Relaxed structures from a DFT study of an O vacancy in amorphous In-Ga-Zn oxide (In:Ga:Zn = 1:2:1)

They can include metastable forms and reference structures, such as a clean host or a free molecule. Learned potentials proposed many of the starting structures, and made any amorphous part.

A periodic cell (Ga36In18O98Zn18, charge +2), relaxed in r2SCAN:
170
Lattice="13.0268 0 0 0 13.0268 0 0 0 13.0268" pbc="T T T"
Ga 3.42 8.093 0.013
O 12.803 3.84 0.111
Ga 1.281 2.706 0.186
Ga 10.373 8.173 0.226
O 8.459 12.875 0.194
O 8.154 5.403 0.438
O 4.981 8.901 0.458
O 10.224 10.021 0.564
O 7.054 2.573 0.659
O 12.391 8.527 0.726
Ga 12.012 10.391 0.748
Ga 8.601 1.54 0.784
Ga 11.292 3.134 0.956
O 0.369 11.684 0.951
O 2.29 4.248 1.097
Ga 1.466 5.884 1.114
Zn 8.807 11.256 1.156
Ga 0.051 0.491 1.407
O 4.273 2.349 1.422
O 1.643 1.469 1.528
O 2.951 7.009 1.536
O 7.416 9.862 1.576
O 9.704 7.324 1.805
O 11.625 1.588 1.896
O 10.675 4.533 2.049
Ga 9.126 5.52 1.969
Ga 3.745 4.027 2.182
O 5.517 4.529 2.25
Zn 5.674 8.899 2.263
In 3.384 0.631 2.475
O 0.341 6.173 2.484
Ga 8.437 8.544 2.5
O 8.458 1.606 2.645
Zn 12.767 8.144 2.644
In 6.385 2.43 2.661
O 6.95 7.48 2.67
O 12.005 10.226 2.762
O 2.978 11.663 2.81
O 5.444 0.513 3.049
In 0.935 11.073 3.017
O 9.473 11.767 2.987
Ga 6.383 5.837 3.196
Ga 2.744 7.774 3.229
O 1.422 9.029 3.215
O 8.04 4.994 3.436
O 0.212 0.066 3.462
O 4.258 8.757 3.486
In 11.866 5.299 3.649
Ga 9.094 0.331 3.803
Zn 11.872 1.574 3.792
Ga 10.54 10.525 3.842
O 3.163 4.028 3.942
O 9.423 9.019 4.003
O 12.615 3.376 4.169
Zn 1.547 3.063 4.309
O 2.812 1.382 4.37
O 12.108 7.392 4.376
In 3.49 10.367 4.489
Ga 5.943 12.703 4.582
O 5.444 6.21 4.681
O 6.074 2.794 4.751
O 2.358 6.883 4.849
O 10.566 0.683 4.867
O 5.494 10.974 4.853
O 7.669 0.22 4.995
O 10.216 5.575 5.013
Zn 10.283 7.554 5.142
O 1.634 11.158 5.145
Ga 8.617 4.713 5.249
Zn 3.695 5.402 5.169
In 1.329 0.216 5.324
Zn 4.28 2.323 5.305
Ga 0.577 7.109 5.478
O 11.158 10.894 5.563
O 8.732 2.943 5.685
Ga 7.215 1.855 5.876
O 5.267 0.572 6.136
O 0.939 2.253 6.101
Zn 12.429 3.562 6.145
O 0.183 5.442 6.184
Ga 6.087 6.456 6.381
O 3.77 9.251 6.374
In 6.021 9.886 6.541
Ga 11.192 13.01 6.477
O 0.581 8.508 6.648
In 0.205 10.523 6.618
O 7.553 5.382 6.674
O 12.969 12.614 6.813
O 9.762 8.197 6.885
O 3.577 3.118 6.959
O 4.411 5.853 7.006
Zn 3.159 7.411 7.03
O 7.804 10.857 7.084
In 9.9 10.217 7.155
O 11.304 1.724 7.26
O 6.36 8.027 7.286
O 2.643 0.288 7.397
Ga 2.17 2.145 7.448
Zn 9.497 2.391 7.382
O 7.717 1.252 7.612
Ga 4.462 12.888 7.601
O 10.006 12.27 7.729
Ga 8.171 12.499 7.878
O 12.164 3.998 8.073
Ga 0.215 5.561 8.117
O 1.726 6.612 8.094
Ga 3.331 9.873 8.1
O 4.864 11.067 8.062
Zn 4.46 4.294 8.229
O 11.893 9.978 8.247
O 1.742 10.691 8.279
O 11.716 6.707 8.594
Ga 10.096 7.657 8.589
Zn 0.052 8.344 8.554
Ga 12.321 2.253 8.724
O 6.07 3.374 8.814
O 9.242 3.629 8.781
In 7.517 4.886 8.906
O 1.178 2.064 9.025
Zn 10.644 4.985 8.988
O 3.718 8.313 8.986
In 1.518 12.6 9.101
Zn 5.645 7.894 9.193
O 4.746 0.484 9.278
O 9.013 6.418 9.397
O 9.795 9.303 9.56
O 7.503 12.34 9.595
In 6.508 1.58 9.733
Zn 6.106 11.002 9.708
O 6.038 6.128 9.832
O 3.468 4.802 9.866
O 12.716 12.537 9.912
O 0.713 5.059 10.029
In 2.297 6.807 10.095
In 11.495 10.797 10.123
O 11.424 2.002 10.27
Zn 1.964 3.584 10.283
O 0.674 8.11 10.342
O 6.629 9.183 10.282
In 9.574 2.887 10.848
Ga 8.431 9.214 10.784
O 8.18 1.377 10.935
O 10.695 4.653 10.937
Ga 4.784 5.487 10.996
O 2.466 12.361 10.994
Ga 4.233 12.876 11.035
O 7.9 4.317 11.1
Ga 11.915 0.523 11.247
O 10.449 12.347 11.166
Ga 8.581 12.58 11.336
O 5.193 11.379 11.402
In 9.142 6.068 11.568
O 3.753 6.909 11.635
O 5.136 1.321 11.661
In 12.458 5.425 11.675
O 12.645 10.266 11.832
O 8.133 10.772 11.765
O 2.556 2.681 11.879
O 11.052 6.949 12.076
O 8.675 8.043 12.165
Ga 0.443 8.436 12.156
Zn 1.484 11.136 12.167
O 5.232 4.259 12.3
O 0.993 6.566 12.504
In 6.332 10.04 12.53
O 12.973 1.085 12.607
Ga 4.299 2.634 12.573
O 2.067 9.284 12.646
Ga 7.055 4.122 12.744
O 9.878 2.573 12.96

A periodic cell (Ga36In18O98Zn18, charge +2), relaxed in HSE06:
170
Lattice="13.0268 0 0 0 13.0268 0 0 0 13.0268" pbc="T T T"
Ga 3.424 8.09 0.004
O 12.8 3.832 0.108
Ga 1.288 2.723 0.207
Ga 10.368 8.17 0.226
O 8.476 12.878 0.175
O 8.156 5.398 0.44
O 4.985 8.9 0.434
O 10.231 10.017 0.55
O 7.052 2.578 0.666
O 12.388 8.529 0.712
Ga 12.014 10.386 0.743
Ga 8.593 1.537 0.779
Ga 11.287 3.134 0.951
O 0.364 11.683 0.955
O 2.286 4.253 1.13
Ga 1.467 5.891 1.115
Zn 8.811 11.252 1.143
Ga 0.05 0.492 1.392
O 4.264 2.346 1.427
O 1.649 1.455 1.512
O 2.942 7.023 1.528
O 7.414 9.859 1.567
O 9.688 7.328 1.798
O 11.64 1.599 1.892
O 10.671 4.53 2.049
Ga 9.127 5.524 1.965
Ga 3.748 4.015 2.202
Zn 5.661 8.895 2.247
O 5.517 4.515 2.267
In 3.37 0.628 2.487
O 0.314 6.171 2.457
Ga 8.419 8.538 2.495
O 8.441 1.579 2.636
Zn 12.761 8.142 2.641
In 6.372 2.399 2.655
O 6.932 7.476 2.65
O 12.002 10.23 2.75
O 2.964 11.671 2.821
O 5.425 0.5 3.047
In 0.928 11.078 3.014
O 9.47 11.753 2.986
Ga 6.387 5.833 3.192
Ga 2.728 7.8 3.212
O 1.405 9.043 3.19
O 8.052 5.025 3.446
O 0.216 0.07 3.455
O 4.234 8.785 3.464
In 11.863 5.296 3.635
Ga 9.092 0.313 3.795
Zn 11.874 1.585 3.786
Ga 10.535 10.506 3.83
O 3.171 4.022 3.958
O 9.418 9.004 3.99
O 12.62 3.392 4.181
Zn 1.554 3.064 4.332
O 2.803 1.374 4.376
O 12.115 7.367 4.376
In 3.489 10.376 4.495
Ga 5.933 12.699 4.582
O 6.075 2.754 4.739
O 5.459 6.221 4.678
O 2.34 6.886 4.808
O 10.563 0.683 4.854
O 5.489 10.97 4.86
O 7.66 0.213 4.979
O 10.228 5.568 5.013
Zn 3.693 5.446 5.136
O 1.636 11.161 5.142
Zn 10.293 7.551 5.152
In 1.317 0.211 5.306
Zn 4.283 2.301 5.33
Ga 8.626 4.724 5.253
Ga 0.583 7.111 5.483
O 11.16 10.852 5.545
O 8.733 2.956 5.692
Ga 7.24 1.85 5.854
O 5.242 0.542 6.133
O 0.938 2.24 6.106
Zn 12.455 3.593 6.155
O 0.214 5.454 6.218
Ga 6.09 6.454 6.379
O 3.771 9.254 6.372
Ga 11.191 0.012 6.473
In 6.022 9.893 6.54
O 0.562 8.519 6.634
In 0.193 10.525 6.605
O 7.556 5.388 6.676
O 12.957 12.607 6.769
O 9.769 8.207 6.897
O 3.578 3.072 6.99
O 4.414 5.84 6.989
Zn 3.195 7.403 7.096
In 9.909 10.222 7.133
O 7.806 10.851 7.076
O 11.298 1.733 7.273
O 6.341 8.033 7.271
Zn 9.487 2.398 7.395
O 2.638 0.275 7.455
Ga 2.155 2.121 7.46
O 7.711 1.24 7.592
Ga 4.461 12.882 7.613
O 10.001 12.268 7.686
Ga 8.175 12.491 7.868
O 12.159 4.013 8.082
Ga 0.207 5.582 8.14
O 1.708 6.652 8.123
Ga 3.337 9.874 8.09
O 4.866 11.062 8.064
Zn 4.459 4.281 8.224
O 11.891 9.994 8.25
O 1.743 10.677 8.276
O 11.715 6.723 8.603
Ga 10.098 7.67 8.601
Zn 0.066 8.358 8.551
Ga 12.313 2.272 8.73
O 6.082 3.386 8.831
O 9.233 3.632 8.795
In 7.522 4.891 8.917
O 1.163 2.097 9.029
Zn 10.638 4.993 9
O 3.729 8.319 8.981
In 1.528 12.557 9.126
Zn 5.66 7.9 9.198
O 4.8 0.459 9.285
O 9.025 6.415 9.401
O 9.808 9.298 9.582
O 7.54 12.322 9.589
In 6.517 1.596 9.728
Zn 6.119 11.014 9.718
O 6.036 6.125 9.828
O 3.465 4.804 9.86
O 12.726 12.536 9.906
O 0.708 5.074 10.043
In 2.276 6.804 10.116
In 11.507 10.794 10.125
O 11.407 1.993 10.264
Zn 1.96 3.588 10.28
O 6.64 9.19 10.288
O 0.675 8.117 10.353
Ga 8.438 9.22 10.793
O 8.182 1.377 10.912
In 9.572 2.889 10.853
O 10.699 4.645 10.944
Ga 4.78 5.486 10.986
O 2.488 12.352 10.997
Ga 4.25 12.88 11.039
O 7.908 4.323 11.111
O 10.455 12.34 11.141
Ga 11.914 0.52 11.234
Ga 8.591 12.577 11.321
O 5.212 11.393 11.416
In 9.149 6.061 11.572
O 3.743 6.902 11.627
O 5.117 1.34 11.656
In 12.454 5.421 11.688
O 12.653 10.274 11.831
O 8.127 10.772 11.772
O 2.552 2.717 11.899
O 11.042 6.911 12.114
O 8.69 8.032 12.152
Ga 0.451 8.441 12.161
Zn 1.494 11.136 12.189
O 5.234 4.266 12.296
O 0.988 6.562 12.505
In 6.332 10.046 12.529
O 12.958 1.075 12.601
Ga 4.293 2.647 12.581
O 2.076 9.28 12.643
Ga 7.054 4.125 12.748
O 9.869 2.574 12.963

A periodic cell (Ga36In18O98Zn18, charge +2), relaxed in r2SCAN:
170
Lattice="13.0268 0 0 0 13.0268 0 0 0 13.0268" pbc="T T T"
O 12.829 3.701 0.008
Ga 3.567 8.129 0.144
Ga 10.441 8.043 0.345
Ga 1.433 2.915 0.421
O 8.109 5.458 0.519
O 7.005 2.536 0.552
O 12.415 8.514 0.648
O 10.228 9.946 0.621
Ga 8.641 1.638 0.688
O 4.759 9.305 0.789
Ga 11.973 10.367 0.842
Ga 11.285 3.183 0.875
Zn 8.825 11.32 0.907
Ga 1.449 5.902 1.087
O 0.308 11.6 1.111
Ga 12.986 0.447 1.389
O 1.603 1.34 1.369
O 4.247 2.374 1.504
O 2.894 7.041 1.531
O 7.39 9.999 1.492
O 2.19 4.25 1.561
O 11.626 1.643 1.832
Ga 9.16 5.56 1.984
O 9.669 7.382 1.963
O 10.611 4.44 2.102
O 0.092 6.242 2.234
O 5.593 4.518 2.276
In 3.317 0.548 2.439
Ga 3.828 4.043 2.372
Ga 8.256 8.575 2.355
O 8.475 1.739 2.544
In 6.362 2.316 2.568
O 6.736 7.585 2.552
Zn 5.59 9.255 2.637
Zn 12.619 8.107 2.75
O 9.563 11.999 2.698
O 5.421 0.389 2.869
O 11.896 10.092 2.86
O 2.9 11.613 2.879
Ga 6.434 5.9 3.164
Ga 2.651 7.833 3.22
O 1.258 8.983 3.167
In 0.853 11.04 3.156
O 0.16 0.061 3.486
O 8.152 5.212 3.569
In 11.86 5.234 3.573
Ga 10.331 10.631 3.646
Ga 9.105 0.449 3.678
Zn 11.93 1.623 3.741
O 4.075 8.768 3.727
O 9.032 9.312 3.859
O 12.749 3.404 4.114
O 3.335 3.962 4.174
O 5.841 10.603 4.229
O 2.719 1.338 4.275
Zn 1.619 3.031 4.32
Ga 6.019 12.428 4.286
O 6.076 2.618 4.636
O 2.244 6.613 4.565
O 12.152 7.142 4.582
In 3.526 10.553 4.623
O 5.498 6.122 4.677
O 7.62 0.22 4.814
O 10.542 0.839 4.793
Zn 4.24 2.347 5.059
O 1.555 11.12 5.239
O 10.472 5.081 5.308
Zn 3.741 5.575 5.25
Ga 8.65 4.685 5.351
In 1.234 0.208 5.453
Ga 0.726 7.005 5.517
O 10.378 10.962 5.476
Ga 7.202 1.797 5.829
O 4.829 12.32 5.802
O 8.655 2.903 5.863
In 8.707 9.531 5.91
O 1.018 2.269 6.145
Zn 12.522 3.641 6.075
Zn 10.931 6.785 6.144
Ga 10.874 12.612 6.154
Ga 6.194 6.74 6.252
O 6.815 8.449 6.365
O 0.354 5.399 6.463
In 5.779 10.253 6.466
O 3.757 9.451 6.56
O 12.632 12.419 6.645
O 7.571 5.534 6.67
O 1.007 8.368 6.683
O 9.727 8.089 6.844
O 7.68 11.066 6.831
O 4.209 2.065 6.94
In 0.424 10.409 6.921
O 4.48 6.253 7.044
O 2.489 0.226 7.319
Ga 4.476 0.233 7.386
O 9.73 0.331 7.434
Ga 2.391 2.238 7.426
Zn 9.795 2.323 7.38
Zn 3.099 7.668 7.378
O 6.823 0.95 7.46
O 11.622 3.214 7.702
O 2.628 4.082 7.659
Ga 8.078 12.581 7.785
Ga 1.215 5.16 8.077
O 11.418 6.662 8.18
Zn 4.395 4.67 8.314
O 12.142 9.611 8.345
Ga 3.448 10.099 8.347
O 4.99 11.091 8.291
O 1.799 10.775 8.514
O 1.719 6.813 8.614
Ga 9.956 7.824 8.632
Zn 13 7.868 8.598
O 9.148 3.662 8.664
Zn 10.703 4.929 8.669
O 5.919 3.639 8.9
In 7.511 5.029 8.853
O 1.377 1.981 9.125
O 4.609 0.518 9.232
Ga 12.669 2.732 9.151
O 3.68 8.49 9.239
In 1.594 12.78 9.153
O 8.875 6.585 9.47
O 7.708 12.09 9.507
In 6.302 1.751 9.598
O 0.433 4.4 9.654
O 5.958 6.188 9.768
O 9.82 9.312 9.754
Zn 6.17 11.002 9.804
O 12.761 12.412 9.889
Zn 5.372 7.987 10.009
In 11.495 10.681 9.971
O 3.36 5.06 10.117
O 11.417 2.006 10.244
Zn 2.174 3.542 10.375
O 8.116 1.416 10.6
O 10.793 4.721 10.629
In 2.352 7.081 10.614
O 0.047 7.533 10.64
O 6.641 9.216 10.639
In 9.534 2.952 10.696
O 10.336 12.249 10.843
Ga 11.721 0.407 11.047
Ga 8.489 9.296 11.017
Ga 4.223 12.945 11.005
O 7.921 4.383 11.114
Ga 4.878 5.475 11.068
O 2.44 12.568 11.066
Ga 8.532 12.625 11.153
O 5.227 11.507 11.448
In 12.498 5.489 11.55
In 9.219 6.035 11.541
O 5.137 1.417 11.582
O 4.278 7.131 11.739
O 12.639 10.382 11.816
O 8.116 10.866 11.921
O 2.645 2.829 12.077
Ga 0.33 8.671 12.059
O 2.157 8.711 12.112
Zn 0.902 11.949 12.055
O 8.886 8.001 12.231
O 1.384 5.902 12.285
O 5.28 4.295 12.386
O 12.779 0.507 12.508
Ga 4.41 2.649 12.664
O 10.972 6.407 12.672
In 6.225 10.184 12.694
O 9.847 2.743 12.843
Ga 7.107 4.162 12.777
O 8.637 0.003 13.021

A periodic cell (Ga36In18O98Zn18, charge +2), relaxed in HSE06:
170
Lattice="13.0268 0 0 0 13.0268 0 0 0 13.0268" pbc="T T T"
O 12.828 3.698 0.021
Ga 3.559 8.134 0.139
Ga 10.434 8.043 0.343
Ga 1.436 2.922 0.426
O 8.114 5.447 0.526
O 7.003 2.536 0.555
O 12.413 8.51 0.647
O 10.238 9.943 0.608
Ga 8.632 1.629 0.676
O 4.755 9.311 0.766
Ga 11.282 3.182 0.88
Ga 11.977 10.357 0.852
Zn 8.828 11.314 0.892
Ga 1.444 5.902 1.094
O 0.292 11.604 1.124
Ga 12.995 0.449 1.369
O 1.608 1.344 1.369
O 4.247 2.368 1.496
O 2.873 7.061 1.525
O 7.385 9.991 1.479
O 2.202 4.256 1.555
O 11.643 1.639 1.822
Ga 9.163 5.563 1.987
O 9.654 7.386 1.956
O 10.619 4.45 2.103
O 5.59 4.511 2.284
O 0.095 6.234 2.251
Ga 3.832 4.029 2.369
Ga 8.242 8.572 2.354
In 3.304 0.546 2.451
O 8.459 1.712 2.529
O 6.726 7.582 2.544
In 6.358 2.293 2.559
Zn 5.572 9.25 2.621
O 9.55 11.98 2.692
Zn 12.621 8.105 2.759
O 5.399 0.389 2.877
O 11.889 10.094 2.862
O 2.889 11.62 2.891
Ga 6.434 5.897 3.157
Ga 2.628 7.843 3.212
O 1.249 9.002 3.164
In 0.847 11.051 3.162
O 0.181 0.067 3.501
O 8.151 5.222 3.567
In 11.86 5.23 3.582
Ga 10.318 10.62 3.641
Ga 9.096 0.429 3.665
Zn 11.932 1.614 3.733
O 4.056 8.77 3.707
O 9.015 9.307 3.859
O 12.74 3.407 4.128
O 3.332 3.966 4.167
O 5.789 10.619 4.24
O 2.721 1.337 4.28
Zn 1.617 3.022 4.321
Ga 5.999 12.438 4.3
O 6.079 2.597 4.62
O 2.24 6.633 4.568
O 12.163 7.131 4.591
In 3.516 10.535 4.616
O 5.516 6.124 4.675
O 7.611 0.22 4.797
O 10.537 0.817 4.768
Zn 4.242 2.362 5.059
Zn 3.75 5.598 5.219
O 1.563 11.119 5.241
Ga 8.646 4.698 5.349
O 10.457 5.112 5.291
In 1.239 0.201 5.455
Ga 0.728 7.002 5.534
O 10.36 10.96 5.463
Ga 7.22 1.798 5.812
O 4.847 12.338 5.835
O 8.657 2.918 5.858
In 8.695 9.536 5.906
O 1.02 2.26 6.142
Zn 12.542 3.643 6.093
Zn 10.914 6.81 6.135
Ga 10.874 12.602 6.137
Ga 6.197 6.745 6.251
O 6.805 8.457 6.355
O 0.377 5.396 6.479
In 5.774 10.26 6.471
O 3.758 9.458 6.556
O 12.632 12.399 6.619
O 7.571 5.542 6.675
O 0.998 8.367 6.693
O 7.676 11.073 6.808
O 4.189 2.087 6.94
O 9.715 8.113 6.852
In 0.445 10.408 6.931
O 4.481 6.25 7.032
O 2.486 0.241 7.331
Ga 4.464 0.271 7.377
O 9.737 0.329 7.412
Ga 2.371 2.242 7.433
Zn 9.788 2.329 7.385
Zn 3.11 7.664 7.396
O 6.864 0.977 7.453
O 11.622 3.22 7.711
O 2.616 4.068 7.719
Ga 8.085 12.582 7.769
Ga 1.213 5.164 8.101
O 11.403 6.673 8.172
Zn 4.396 4.679 8.324
O 5.023 11.023 8.315
O 12.168 9.633 8.361
Ga 3.462 10.088 8.351
O 1.825 10.791 8.498
O 1.715 6.813 8.632
Ga 9.942 7.823 8.633
Zn 12.989 7.87 8.606
O 9.145 3.664 8.68
Zn 10.698 4.938 8.688
O 5.93 3.642 8.9
In 7.512 5.026 8.859
O 1.355 1.973 9.125
O 4.67 0.487 9.213
Ga 12.658 2.737 9.163
O 3.676 8.479 9.241
In 1.593 12.778 9.152
O 8.883 6.568 9.472
O 7.743 12.081 9.491
In 6.32 1.759 9.582
O 0.425 4.396 9.667
O 5.96 6.182 9.779
O 9.828 9.301 9.764
Zn 6.2 11.008 9.818
O 12.776 12.4 9.897
Zn 5.37 7.984 10.021
In 11.499 10.676 9.98
O 3.361 5.068 10.135
O 11.411 2 10.251
Zn 2.173 3.542 10.371
O 8.12 1.415 10.587
O 10.796 4.716 10.645
In 2.345 7.072 10.624
O 0.042 7.523 10.65
In 9.532 2.953 10.703
O 6.642 9.209 10.662
O 10.352 12.245 10.838
Ga 11.731 0.402 11.039
Ga 8.492 9.292 11.022
O 2.462 12.562 11.042
Ga 4.242 12.947 10.989
O 7.933 4.383 11.128
Ga 4.877 5.481 11.079
Ga 8.547 12.622 11.138
O 5.118 1.443 11.548
In 9.22 6.031 11.544
O 5.257 11.533 11.462
In 12.489 5.493 11.563
O 4.267 7.127 11.745
O 12.648 10.373 11.814
O 8.116 10.864 11.911
Zn 0.908 11.942 12.03
O 2.642 2.84 12.081
Ga 0.326 8.664 12.06
O 2.151 8.701 12.103
O 8.892 7.991 12.22
O 1.363 5.91 12.296
O 5.287 4.294 12.385
O 12.794 0.494 12.495
Ga 4.407 2.654 12.658
O 10.965 6.412 12.667
In 6.227 10.188 12.689
O 9.847 2.735 12.85
Ga 7.109 4.16 12.782
O 8.64 0.001 13.002

A periodic cell (Ga36In18O98Zn18, charge +2), relaxed in r2SCAN:
170
Lattice="13.0268 0 0 0 13.0268 0 0 0 13.0268" pbc="T T T"
Ga 3.377 8.302 0.04
O 12.841 3.881 0.181
O 8.553 12.855 0.196
Ga 1.421 2.951 0.352
O 8.204 5.357 0.525
O 6.997 2.516 0.591
Ga 10.739 8.041 0.569
O 4.77 9.293 0.598
O 10.262 9.849 0.582
Ga 8.601 1.547 0.685
Ga 12.031 10.368 0.781
O 0.343 11.735 0.841
Ga 11.316 3.099 0.924
O 12.535 8.487 0.93
Ga 12.996 0.526 0.977
Ga 7.964 8.073 1.12
Zn 8.883 11.15 1.124
Ga 1.462 6.028 1.183
O 2.293 4.369 1.324
O 1.569 1.409 1.385
O 4.215 2.39 1.415
O 7.327 9.821 1.406
O 2.931 7.151 1.52
O 11.681 1.539 1.845
O 9.572 7.329 1.851
Ga 9.194 5.47 2.045
O 10.726 4.491 2.095
O 6.632 7.304 2.093
Ga 3.81 4.031 2.299
Zn 5.658 9.037 2.328
In 3.372 0.633 2.41
O 5.589 4.465 2.354
O 0.316 6.266 2.538
O 8.511 1.726 2.559
In 6.406 2.363 2.627
O 12.111 10.311 2.761
O 3.063 11.667 2.815
O 9.713 11.908 2.836
O 5.457 0.444 2.94
In 1.088 11.095 2.9
Zn 12.76 8.226 2.955
Ga 6.454 5.862 3.179
Ga 2.791 7.83 3.232
O 1.462 9.068 3.312
O 8.181 5.207 3.601
O 4.299 8.769 3.567
Ga 9.095 0.404 3.669
Zn 12.006 1.571 3.729
In 11.937 5.235 3.663
O 12.966 12.797 3.698
Ga 11.297 11.648 3.793
O 12.663 3.331 4.126
O 3.27 3.993 4.088
O 2.734 1.369 4.272
Ga 5.99 12.576 4.447
Zn 1.558 3.169 4.491
O 12.084 7.181 4.568
In 3.494 10.345 4.611
O 10.661 0.508 4.721
O 6.082 2.76 4.672
O 5.6 6.336 4.692
O 7.707 0.163 4.831
O 2.421 6.834 4.76
O 5.547 10.867 4.806
Zn 4.257 2.352 5.128
Zn 3.836 5.526 5.121
O 1.649 11.156 5.166
In 1.359 0.196 5.432
Ga 8.693 4.615 5.362
O 10.516 5.055 5.422
Ga 0.731 6.967 5.542
O 11.311 10.987 5.529
O 8.648 2.816 5.659
Ga 7.126 1.709 5.83
O 5.469 0.481 5.997
O 0.925 2.231 6.106
Zn 12.15 3.609 6.11
O 0.462 5.232 6.129
Zn 10.889 6.92 6.137
Ga 6.183 6.447 6.436
O 3.754 9.186 6.424
Ga 11.219 0.017 6.493
O 0.403 8.43 6.558
In 6.018 9.908 6.625
O 7.654 5.389 6.735
In 0.215 10.458 6.654
O 9.564 8.202 6.839
In 9.932 10.228 6.925
O 4.484 5.752 6.991
O 7.859 10.85 7.008
O 12.965 12.588 6.964
O 11.231 1.829 7.066
O 3.961 2.424 7.076
Zn 3.331 7.368 7.221
O 2.606 0.223 7.306
Zn 9.375 2.371 7.413
O 6.331 8.011 7.373
Ga 4.41 0.567 7.457
Ga 2.097 2.2 7.527
O 7.683 1.195 7.619
O 10.017 12.269 7.66
Ga 8.191 12.447 7.911
Ga 0.82 5.081 8.047
O 12.273 3.988 8.109
O 1.679 6.73 8.079
Ga 3.361 9.916 8.136
O 4.908 10.953 8.114
O 11.401 6.756 8.17
O 11.734 9.844 8.195
O 2.225 3.874 8.257
Zn 4.303 4.192 8.258
O 1.693 10.585 8.28
Zn 12.982 8.052 8.455
Ga 12.269 2.199 8.601
Ga 9.858 7.753 8.618
O 9.264 3.697 8.758
O 6.033 3.468 8.889
Zn 10.755 5.027 8.894
In 1.37 12.551 8.945
O 0.945 1.627 8.963
In 7.504 4.935 8.99
O 3.713 8.311 9.041
O 4.904 0.462 9.184
Zn 5.653 7.96 9.295
O 8.945 6.457 9.514
O 7.603 12.224 9.629
Zn 6.016 11.111 9.677
In 6.532 1.666 9.761
O 9.694 9.183 9.827
O 11.182 1.718 9.968
O 3.614 5.095 9.995
O 0.783 5.139 10.097
O 6.212 6.285 10.056
In 2.307 6.906 10.139
In 11.399 10.53 10.145
O 12.856 12.086 10.222
Zn 2.159 3.762 10.289
O 0.514 8.026 10.323
O 6.5 9.295 10.43
In 9.616 2.879 10.789
O 2.444 12.43 10.821
Ga 4.144 0.014 10.898
O 10.766 4.655 10.862
Ga 11.79 0.343 11.031
O 8.186 1.366 10.959
Ga 8.272 9.198 10.977
O 10.367 12.17 11.046
O 7.953 4.286 11.149
Ga 4.874 5.718 11.148
Ga 8.559 12.522 11.318
O 5.214 11.669 11.385
O 5.044 1.509 11.517
In 9.171 6.034 11.601
In 12.497 5.415 11.672
O 3.783 7.121 11.721
Zn 1.286 11.198 11.834
O 12.495 10.071 11.913
O 8.095 10.759 11.938
O 2.576 2.91 11.955
Ga 0.44 8.424 12.149
O 11.003 6.879 12.242
O 8.325 7.893 12.32
O 12.664 1.169 12.354
O 5.271 4.407 12.418
O 0.981 6.591 12.542
O 1.996 9.395 12.523
In 6.132 10.303 12.547
Ga 4.34 2.774 12.574
Ga 7.085 4.12 12.774
O 9.861 2.666 12.937
